Relaxed point defects in Y2Ru2O7 (Fd-3m)

Each is one defect in a periodic cell, named by the atoms that it adds and removes. Nearby atoms may have rearranged, and its site needn't be the most stable one. Unless it was free, the lattice is the bulk crystal's, which may come from another functional.

One interstitial Cu atom (CuO56Ru16Y16, net moment 0.3 μB), relaxed in r2SCAN with the lattice free:
89
Lattice="-10.1812 0.0115 0.0086 5.0762 5.0747 10.1637 -0.0404 20.3427 20.3256" pbc="T T T"
Y -0.001 0.013 0.013
O -8.907 1.275 1.314
O -5.977 1.274 1.286
Ru -5.073 2.546 2.557
Y -0.018 2.531 2.559
O -4.209 3.814 3.817
Y -2.552 2.544 5.057
Ru -7.642 2.553 5.084
O -6.364 3.818 5.952
O 1.268 3.417 6.344
O -3.826 4.195 6.349
O -8.893 6.362 6.354
O -1.277 3.787 6.755
Ru -2.546 5.002 7.633
Y -7.626 5.074 7.615
Y -10.018 7.667 7.68
O -3.853 6.334 8.537
O -1.276 5.928 8.902
O -6.405 6.743 8.893
O 1.266 6.356 9.3
Ru 2.532 7.629 10.181
Ru -5.109 10.17 10.163
Y -2.505 7.649 10.346
O -6.379 8.908 11.044
O 3.434 6.353 11.431
O 1.253 8.495 11.439
O -3.832 9.292 11.442
O -1.674 11.44 11.438
O -1.268 8.914 11.846
Y -7.645 10.181 12.694
Ru -2.571 10.175 12.716
O -3.842 11.444 13.574
O -3.437 8.902 13.983
O 3.8 8.902 13.973
O -1.291 11.062 13.977
O -6.383 11.827 13.952
O -1.283 13.981 13.976
O 1.248 11.43 14.342
Y -5.105 10.182 15.247
Ru -0.012 10.162 15.242
Ru -7.653 12.733 15.166
Y -2.549 12.689 15.223
O -6.389 13.994 16.051
O -0.935 11.431 16.51
O 3.442 11.412 16.494
O 1.215 13.628 16.481
O -3.847 14.384 16.525
O -1.333 13.979 16.921
Cu 2.46 12.663 17.731
Ru -0.109 12.723 17.798
Ru -2.578 15.271 17.787
Y -7.619 15.451 17.83
O -3.844 16.537 18.652
O 3.731 13.924 19.001
O -3.456 14.013 19.09
O 0.782 13.985 19.056
O -1.301 16.157 19.056
O -6.365 16.919 19.087
O -8.539 19.056 19.06
O 1.25 16.527 19.46
Y -5.13 15.266 20.336
Y -2.562 17.797 20.335
Ru 2.512 17.803 20.343
Ru -5.12 20.332 20.328
O -6.395 19.073 21.209
O -3.858 16.518 21.583
O -0.927 16.532 21.595
O 1.239 18.677 21.591
O -3.844 19.466 21.593
O -1.296 19.079 21.996
Ru -0.025 17.805 22.86
Y 5.048 17.778 22.854
Ru -2.578 20.341 22.858
Y 2.51 20.33 22.89
O -3.856 21.607 23.739
O -3.455 19.066 24.111
O 0.845 19.064 24.136
O -1.31 21.238 24.135
O -6.401 21.998 24.145
O 1.237 21.611 24.547
Ru -0.039 20.329 25.402
Y -5.135 20.361 25.413
O -3.865 21.643 26.678
O -0.931 21.613 26.685
O 3.397 21.603 26.675
Ru -0.02 22.89 27.95
Y 5.015 22.873 27.937
O 0.839 24.156 29.215
O 3.776 24.153 29.223
